Relaxed point defects in Zn2SiO4 (I-42d)

Each is one defect in a periodic cell, named by the atoms that it adds and removes. Nearby atoms may have rearranged, and its site needn't be the most stable one. Unless it was free, the lattice is the bulk crystal's, which may come from another functional.

One interstitial N atom (NO32Si8Zn16, charge -1), loosely relaxed in r2SCAN:
57
Lattice="0 7.0128 -6.4413 7.0128 0 -6.4413 -7.0128 0 -6.4413" pbc="T T T"
O 0.066 4.857 -16.781
O -2.131 6.876 -15.405
Zn -1.092 5.224 -15.24
Si -3.484 6.968 -14.488
O -0.066 1.293 -13.789
O 0.142 5.695 -13.803
Zn 1.751 4.58 -13.65
O -3.553 5.641 -13.531
O 3.37 5.69 -13.539
Si -6.979 6.975 -12.853
O 1.418 3.213 -12.318
O -1.338 3.539 -12.299
Zn 4.638 5.227 -12.095
Zn 2.506 1.637 -12.049
Zn -2.266 5.294 -11.961
O 5.662 6.885 -11.981
Si 0.048 3.404 -11.438
O 3.691 2.085 -10.579
N 0.294 4.832 -10.604
O 3.48 4.815 -10.6
Zn -1.76 1.062 -10.466
O -3.386 2.145 -10.517
O -0.093 2.058 -10.493
O -3.621 4.843 -10.537
Zn 1.825 5.912 -10.52
O -0.936 5.572 -10.399
Zn -5.265 5.862 -10.418
Si 3.578 3.456 -9.696
Si -3.508 3.503 -9.611
O 2.121 0.114 -8.951
Zn 1.117 1.813 -8.995
Zn -5.871 1.709 -8.826
O -4.903 3.415 -8.759
O 2.237 3.38 -8.763
O 4.916 3.561 -8.767
O -2.202 3.575 -8.632
Zn -1.298 5.292 -8.566
Si 3.421 0.073 -7.969
O -0.016 1.428 -7.489
Zn 5.251 2.305 -7.301
Zn 1.811 4.577 -7.267
O 0.128 5.608 -7.305
O -3.465 1.36 -7.22
Zn -1.748 2.298 -7.185
O 3.521 1.41 -7.045
Si 0.03 0.095 -6.534
O -1.444 0.18 -5.829
O 1.351 3.455 -5.712
O -1.344 3.571 -5.74
O 1.328 0.201 -5.552
O -5.629 0.035 -5.498
Zn 2.381 1.824 -5.547
Si -0.007 3.495 -4.801
Zn -1.628 0.901 -4.008
O -0.071 2.134 -3.893
O 2.187 0.048 -2.539
O -2.196 0.068 -2.339

One interstitial N atom (NO32Si8Zn16, charge +3), loosely relaxed in r2SCAN:
57
Lattice="0 7.0128 -6.4413 7.0128 0 -6.4413 -7.0128 0 -6.4413" pbc="T T T"
O 0.052 4.926 -16.838
O -2.186 6.893 -15.369
Zn -1.073 5.299 -15.264
Si 3.536 6.958 -14.38
O -0.157 1.459 -13.804
Zn 1.754 4.606 -13.802
O 0.091 5.607 -13.726
O 3.394 5.572 -13.574
O -3.691 5.754 -13.459
Si 0.035 6.967 -12.814
O 1.418 3.375 -12.346
O 5.442 6.853 -12.251
O -1.354 3.616 -12.162
Zn 2.689 1.971 -12.07
Zn 4.552 5.063 -12.107
Zn -2.4 5.305 -12.089
O -1.315 6.922 -11.885
O 1.191 0.589 -11.481
Si 0.096 3.592 -11.48
N 0.295 0.835 -10.688
O -3.365 2.123 -10.654
Zn -2.079 0.726 -10.623
O 3.402 4.847 -10.579
O 0.002 2.133 -10.467
O 0.217 4.817 -10.454
O -3.417 4.876 -10.493
O 3.664 2.138 -10.43
Zn 1.813 5.964 -10.42
Zn -5.189 5.571 -10.179
Si -3.403 3.438 -9.698
Si 3.518 3.553 -9.599
O 2.328 0.033 -9.02
Zn -1 4.969 -9.001
O -4.823 3.453 -8.873
Zn -5.886 1.814 -8.825
O -2.067 3.439 -8.774
O 2.132 3.474 -8.727
O 4.848 3.7 -8.683
O -1.89 6.915 -8.544
Zn 1.491 1.726 -8.405
Si -3.537 0.027 -8.007
O 0.099 5.667 -7.531
O -0.011 1.281 -7.335
Zn -1.643 2.307 -7.272
O 3.488 1.389 -7.159
Zn 5.138 2.53 -7.208
Zn 1.733 4.674 -7.197
Si -0.74 6.988 -7.202
O -3.369 1.391 -7.128
O -1.337 3.523 -5.761
O 1.377 3.476 -5.709
Zn 2.315 1.78 -5.566
O 1.408 0.074 -5.506
Si 0 3.528 -4.825
Zn -1.682 1.157 -4.013
O -0.06 2.19 -3.888
O 2.147 0.16 -2.5

One interstitial N atom (NO32Si8Zn16, charge -2, atomic moments summing to 0.8 μB), loosely relaxed in r2SCAN:
57
Lattice="0 7.0128 -6.4413 7.0128 0 -6.4413 -7.0128 0 -6.4413" pbc="T T T"
O 0.08 4.878 -16.835
O -2.146 6.92 -15.433
Zn -1.099 5.26 -15.297
Si 3.552 6.875 -14.531
O 0.082 5.644 -13.761
O 0.077 1.435 -13.721
Zn 1.812 4.642 -13.678
O -3.583 5.625 -13.665
O 3.228 5.89 -13.171
Si 0.045 0.045 -12.869
Si -0.05 6.997 -12.845
O -1.301 3.488 -12.219
O 1.432 3.475 -12.154
Zn -2.371 5.123 -12.202
Zn 2.371 1.754 -12.078
Zn 4.637 5.394 -11.957
O -1.435 6.862 -11.968
Si 0.046 3.461 -11.287
O -3.757 4.651 -10.953
O 3.601 2.192 -10.601
O -3.588 2.156 -10.534
O 3.431 4.893 -10.486
Zn -5.202 5.875 -10.483
Zn 1.753 5.886 -10.481
Zn -1.795 1.334 -10.355
O 0.081 2.067 -10.441
O 0.087 4.818 -10.349
Si 3.51 3.506 -9.63
Si -3.461 3.638 -9.613
O 2.159 0.073 -9.011
O -1.971 3.066 -9.012
Zn -5.868 1.78 -8.922
Zn -1.102 5.261 -8.854
Zn 1.147 1.715 -8.804
O 2.133 3.42 -8.752
N -3.021 5.248 -8.827
O -4.862 3.423 -8.703
O 4.867 3.599 -8.721
Si -3.504 -0.001 -8.082
Zn 5.22 2.173 -7.359
O 0.09 5.7 -7.361
O -0.132 1.312 -7.345
O 3.432 1.354 -7.183
Zn -1.769 2.409 -7.232
Zn 1.752 4.632 -7.24
O -3.413 1.317 -7.114
O 1.22 3.371 -5.865
O -1.43 3.661 -5.754
O -5.582 0.034 -5.56
Zn 2.382 1.752 -5.639
O 5.71 0.017 -5.497
O 1.208 0.147 -5.397
Si -0.049 3.527 -4.87
Zn -1.772 1.096 -4.045
O -0.139 2.199 -3.931
O 2.134 0.081 -2.521
O -1.977 0.427 -2.272

One interstitial N atom (NO32Si8Zn16, charge +2, atomic moments summing to 0.8 μB), loosely relaxed in r2SCAN:
57
Lattice="0 7.0128 -6.4413 7.0128 0 -6.4413 -7.0128 0 -6.4413" pbc="T T T"
O 0.076 4.914 -16.813
O -2.194 6.918 -15.372
Zn -1.072 5.332 -15.282
Si 3.513 6.964 -14.374
Zn 1.704 4.582 -13.863
O -0.188 1.421 -13.832
O 0.074 5.631 -13.725
O 3.335 5.559 -13.603
O -3.653 5.75 -13.435
Si 0.039 6.989 -12.81
O 1.428 3.377 -12.371
O 5.365 6.756 -12.326
O -1.303 3.566 -12.077
Zn 4.476 5.005 -12.142
Zn -2.35 5.268 -12.072
Zn 2.554 1.838 -11.997
O -1.303 6.913 -11.865
O 1.109 0.469 -11.449
Si 0.165 3.586 -11.405
N 0.088 0.964 -10.796
Zn -1.948 0.75 -10.666
O -3.339 2.098 -10.661
O 3.414 4.84 -10.549
O -3.48 4.864 -10.526
O 0.255 4.882 -10.458
O 3.67 2.148 -10.426
Zn 1.86 6.003 -10.425
O 0.361 2.273 -10.31
Zn -5.207 5.771 -10.346
Si -3.436 3.428 -9.719
Si 3.544 3.546 -9.567
O 2.296 0.07 -8.993
Zn -1.008 4.961 -9.038
O -4.829 3.387 -8.871
Zn -5.904 1.781 -8.824
O -2.094 3.449 -8.786
O 4.893 3.7 -8.672
O 2.207 3.483 -8.639
O -1.916 6.874 -8.575
Zn 1.38 1.761 -8.549
Si -3.521 0.034 -7.983
O 0.107 5.646 -7.571
O -0.031 1.307 -7.323
Zn -1.684 2.317 -7.255
Zn 5.178 2.539 -7.178
Zn 1.746 4.692 -7.173
Si -0.755 6.946 -7.212
O -3.387 1.378 -7.063
O 3.547 1.387 -7.147
O -1.326 3.532 -5.758
O 1.378 3.476 -5.699
Zn 2.354 1.798 -5.613
O 1.419 0.101 -5.512
Si 0.004 3.528 -4.809
Zn -1.698 1.139 -3.984
O -0.072 2.178 -3.889
O 2.151 0.145 -2.461

One interstitial N atom (NO64Si16Zn32, charge -3), loosely relaxed in r2SCAN:
113
Lattice="7.0128 -7.0128 6.4413 7.0128 7.0128 6.4413 -7.0128 -7.0128 6.4413" pbc="T T T"
O 0.024 -2.187 2.443
Zn 1.783 -1.182 2.406
Si 3.533 -3.303 3.323
O 2.121 0.045 3.853
Zn -1.04 -1.762 4.038
O -2.155 -3.399 4.132
N 3.991 -1.799 4.138
O 2.095 -3.575 4.207
Si 3.529 -0.216 4.785
O -0.114 -5.657 5.509
Zn 5.146 2.174 5.467
Zn -1.751 -4.589 5.635
Zn 5.253 -4.599 5.622
O 0.041 -1.332 5.616
O 3.361 1.383 5.635
O -3.403 -5.663 5.724
Zn 1.826 -2.334 5.662
O 3.604 -5.699 5.815
O 3.086 -0.993 6.28
Si -0.02 -7.003 6.431
Si 7.003 6.983 6.441
O -1.362 -3.372 7.133
O 5.646 -3.419 7.144
O 5.546 3.493 7.084
Zn -4.631 -5.296 7.229
O 1.354 -3.598 7.151
Zn 4.573 -1.767 7.187
Zn 2.376 1.704 7.214
O -5.667 -6.942 7.345
Zn 2.392 -5.242 7.264
O 5.684 -0.122 7.327
O 5.645 -7.155 7.352
O -1.374 -7.111 7.358
O 1.327 -6.901 7.356
O 1.162 0.199 7.515
Si -0.005 -3.486 8.047
Si 6.922 3.457 7.975
Si 7 -3.525 8.072
O -3.412 -4.825 8.67
O 3.392 -9.182 8.754
Zn 1.754 -8.109 8.845
O 3.621 -4.873 8.769
O 3.448 -2.164 8.81
Zn 1.807 -1.102 8.776
Zn 5.227 1.094 8.786
O 3.564 2.128 8.771
Zn -1.767 -5.921 8.876
Zn 5.276 -5.941 8.858
Zn 8.747 -1.087 8.886
O 6.873 2.135 8.95
O 0.13 -9.175 8.997
O 6.912 -4.875 8.991
O -0.098 -4.844 8.952
O 7.084 -2.158 8.97
O 0.111 -2.138 8.964
Si 3.514 -3.526 9.698
Si 3.496 3.491 9.67
O -1.99 -11.006 10.288
O 2.161 -6.901 10.326
O 4.866 -0.083 10.324
O 2.15 0.093 10.337
O 4.857 -7.139 10.352
O 9.109 0.054 10.438
Zn 8.16 1.792 10.414
Zn -1.147 -8.781 10.475
Zn 1.071 -5.253 10.484
Zn 8.192 -5.313 10.534
O 9.114 -3.567 10.49
O -2.186 -3.384 10.541
Zn -1.103 -1.753 10.455
Zn 5.875 -1.757 10.469
O 2.158 -10.642 10.606
O -2.005 -6.565 10.638
O 2.154 -3.62 10.593
O 4.869 -3.435 10.615
Si 3.508 0.005 11.233
Si 3.5 -7.01 11.262
Si 10.496 -0.013 11.309
O 0.144 -8.359 11.933
O -0.091 -12.696 11.982
O 6.871 -5.659 11.968
O 0.002 -5.625 12.043
Zn 8.744 -2.422 12.039
O 0.096 -1.377 11.963
O 7.077 -1.356 11.974
Zn 1.754 -9.433 12.09
Zn 5.232 -4.615 12.147
Zn 1.783 -2.409 12.123
O 3.435 -1.359 12.122
O 3.399 -8.369 12.169
O 3.569 -5.65 12.164
O 10.386 -1.373 12.217
Si 0.037 -7.02 12.873
Si 6.916 -6.971 12.957
O 1.196 -3.679 13.443
O 1.33 -10.639 13.582
O 8.374 -3.575 13.551
O 5.674 -3.399 13.61
Zn 4.6 -8.698 13.706
Zn 2.379 -5.217 13.721
Zn 4.575 -1.753 13.713
Zn 11.611 -1.829 13.663
O 1.38 -6.955 13.807
O 5.536 -7.006 13.84
Si 7.041 -3.506 14.505
O 3.142 -2.442 14.754
O 3.376 -9.151 15.151
O 3.356 -4.871 15.294
O 7.018 -4.893 15.339
Zn 5.139 -5.679 15.457
Si 3.486 -10.511 16.059
O 4.822 -7.141 16.823
Zn 8.089 -5.283 16.887

One interstitial N atom (NO64Si16Zn32, charge +1, atomic moments summing to 1.6 μB), loosely relaxed in r2SCAN:
113
Lattice="7.0128 -7.0128 6.4413 7.0128 7.0128 6.4413 -7.0128 -7.0128 6.4413" pbc="T T T"
Zn 1.748 -1.12 2.41
O 0.093 -2.155 2.533
Si 3.505 3.476 3.225
Zn -1.125 -1.716 3.996
O 2.091 0.07 3.98
O 2.131 -3.633 4.083
O -2.162 -3.375 4.12
Si 3.295 -0.067 5.043
O -0.065 -5.655 5.496
Zn -1.711 -4.606 5.527
O 0.055 -1.365 5.529
Zn 1.653 -2.48 5.555
Zn 5.279 2.411 5.641
Zn 5.238 -4.678 5.686
O 3.589 -5.691 5.755
O -3.377 -5.649 5.761
O 3.618 1.312 5.806
O 3.281 -1.433 5.878
Si 7.007 6.988 6.45
Si 7.029 -0.01 6.504
O 1.409 -3.575 7.113
O 5.655 -3.415 7.124
O 5.652 3.608 7.141
Zn -4.658 -5.267 7.205
O -1.333 -3.478 7.16
O -1.337 -7.11 7.28
O 1.369 -6.934 7.32
Zn 2.398 -5.265 7.26
Zn 4.591 -1.791 7.312
O 1.357 0.113 7.319
Zn 2.383 1.784 7.302
O 5.648 -7.123 7.358
O -5.665 -6.932 7.369
O 5.646 -0.14 7.369
Si 0.081 -3.453 8.036
Si 7.004 -3.516 8.045
Si 7.005 3.502 8.058
Zn -1.716 -5.521 8.285
O 3.38 -9.163 8.744
O -3.459 -4.882 8.728
O -3.58 -9.141 8.787
O 3.592 -4.858 8.757
O 3.395 -2.146 8.805
O 3.605 2.152 8.767
Zn 1.743 -8.089 8.851
Zn 5.238 -5.913 8.851
O 6.901 -4.878 8.946
O 0.016 -4.812 8.919
O 0.11 -2.096 8.935
Zn 1.771 -1.057 8.851
Zn 8.774 -1.148 8.884
Zn 5.248 1.082 8.856
O 0.102 -9.177 8.974
O 7.106 -2.172 8.969
O 6.89 2.142 8.961
Si 3.487 -10.51 9.664
Si 3.486 -3.518 9.693
O -1.533 -6.415 10.13
O 4.838 -7.097 10.351
O 2.13 -6.926 10.38
O 4.867 -0.103 10.373
O 2.159 0.123 10.368
O 9.177 0.068 10.359
Zn 8.13 1.706 10.408
N -2.204 -7.395 10.507
Zn 1.067 -5.275 10.496
Zn 8.055 -5.243 10.469
O -2.13 -3.452 10.549
Zn -1.094 -1.77 10.465
Zn 5.896 -1.775 10.462
O 2.14 -10.618 10.588
O -2.182 -10.478 10.62
Zn -0.941 -9.038 10.585
O 9.178 -3.651 10.594
O 2.133 -3.625 10.603
O 4.85 -3.421 10.594
Si 3.496 -7.01 11.28
Si 3.512 0.005 11.284
Si 10.526 -0.029 11.276
O 7.133 -1.376 11.928
O -0.094 -12.684 11.989
O 0.142 -8.366 12.007
O 6.882 -5.659 11.972
O 0.097 -1.373 11.972
Zn 1.807 -9.421 12.109
O -0.06 -5.64 12.075
Zn 5.233 -4.606 12.099
Zn 1.753 -2.418 12.09
Zn 8.774 -2.423 12.067
O 3.432 -8.368 12.198
O 3.591 -5.662 12.198
O 10.434 -1.396 12.17
O 3.396 -1.347 12.2
Si 7.045 -0.018 12.824
Si 6.991 -7.016 12.88
O 1.346 -10.62 13.576
O 1.367 -3.598 13.614
O 8.353 -3.603 13.572
O 5.647 -3.391 13.583
Zn 4.619 -8.794 13.7
Zn 2.399 -5.267 13.694
Zn 11.604 -1.758 13.697
Zn 4.599 -1.741 13.692
O 5.653 -7.133 13.808
O 1.369 -6.936 13.852
Si 7.002 -3.511 14.485
O 3.42 -9.192 15.2
O 3.625 -4.86 15.172
Zn 5.258 -5.934 15.303
O 6.906 -4.862 15.407
Si 3.506 -3.52 16.093
O 4.872 -7.125 16.809
Zn 8.097 -5.258 16.922

One interstitial N atom (NO64Si16Zn32, atomic moments summing to 0.8 μB), loosely relaxed in r2SCAN:
113
Lattice="7.0128 -7.0128 6.4413 7.0128 7.0128 6.4413 -7.0128 -7.0128 6.4413" pbc="T T T"
Si -0.003 -0.011 0.021
Zn 1.739 -1.107 2.442
O 0.074 -2.15 2.527
Zn -1.125 -1.714 4.008
O 2.081 0.081 3.992
O 2.131 -3.619 4.106
O -2.156 -3.378 4.145
Si 3.342 -0.036 5.02
O -0.084 -5.647 5.517
O 0.041 -1.336 5.545
Zn -1.73 -4.586 5.6
Zn 1.66 -2.428 5.559
Zn 5.286 2.332 5.562
Zn 5.241 -4.64 5.681
O 3.593 -5.671 5.789
O -3.386 -5.641 5.766
O 3.562 1.35 5.832
O 3.253 -1.384 5.913
Si 7.063 -0.008 6.517
O 1.397 -3.541 7.102
O 5.649 -3.402 7.147
O 5.665 3.582 7.102
Zn -4.647 -5.256 7.225
O -1.334 -3.413 7.157
O -1.344 -7.11 7.307
O 1.361 -6.915 7.336
Zn 2.375 -5.234 7.272
Zn 4.587 -1.77 7.292
Zn 2.379 1.785 7.318
O 5.649 -7.129 7.365
O -5.666 -6.918 7.386
O 5.665 -0.129 7.368
O 1.318 0.137 7.369
Si 0.068 -3.42 8.029
Si 7.002 3.505 8.044
Si 7.001 -3.509 8.064
Zn -1.682 -5.626 8.482
O -3.431 -4.842 8.709
O 3.4 -9.168 8.75
O -3.6 -9.145 8.795
Zn 5.232 -5.906 8.846
O 3.591 -4.842 8.76
O 3.403 -2.134 8.811
Zn 5.253 1.088 8.847
O 3.609 2.152 8.788
Zn 1.754 -8.094 8.851
O 0.044 -4.783 8.9
O 0.112 -2.074 8.947
Zn 8.766 -1.135 8.925
Zn 1.781 -1.049 8.857
O 0.121 -9.172 8.983
O 6.895 -4.87 8.967
O 7.101 -2.168 8.993
O 6.894 2.152 8.964
Si 3.499 -10.509 9.682
Si -3.501 -3.51 9.662
Si 3.482 -3.506 9.7
Si 10.519 3.495 9.667
O -1.54 -6.199 10.338
O 4.841 -7.087 10.355
O 2.139 -6.908 10.361
O 4.866 -0.091 10.376
O 2.158 0.13 10.379
O 9.167 0.093 10.396
Zn 8.111 1.734 10.435
Zn -1.029 -8.89 10.521
Zn 1.037 -5.283 10.499
Zn 8.07 -5.246 10.483
Zn 5.887 -1.763 10.48
Zn -1.086 -1.748 10.478
O 2.148 -10.617 10.6
O -2.168 -10.479 10.607
N -2.186 -7.34 10.585
O 2.128 -3.618 10.606
O 9.173 -3.629 10.579
O -2.143 -3.389 10.563
O 4.842 -3.41 10.606
Si 3.491 -6.998 11.276
Si 3.513 0.015 11.291
Si 10.519 -0.006 11.31
O 7.127 -1.365 11.947
O -0.097 -12.671 12.002
O 0.155 -8.349 12.008
O 6.876 -5.639 11.986
O 0.113 -1.355 11.98
Zn 1.781 -9.415 12.106
Zn 5.225 -4.595 12.112
Zn 1.762 -2.414 12.098
Zn 8.771 -2.424 12.074
O 3.421 -8.36 12.184
O 3.582 -5.653 12.2
O 0.053 -5.59 12.171
O 10.417 -1.374 12.2
O 3.402 -1.336 12.211
Si 7.035 -0.007 12.847
Si 6.976 -6.991 12.902
O 1.34 -10.614 13.591
O 1.387 -3.567 13.637
O 8.348 -3.598 13.58
O 5.644 -3.385 13.601
Zn 4.597 -8.763 13.699
Zn 2.377 -5.264 13.698
Zn 11.626 -1.79 13.681
Zn 4.59 -1.737 13.722
O 5.625 -7.098 13.816
O 1.392 -6.951 13.89
Si 7.003 -3.502 14.503
O 3.409 -9.163 15.201
O 3.604 -4.86 15.183
Zn 5.247 -5.915 15.33
O 6.903 -4.855 15.421
O 4.864 -7.106 16.838
Zn 8.094 -5.25 16.93
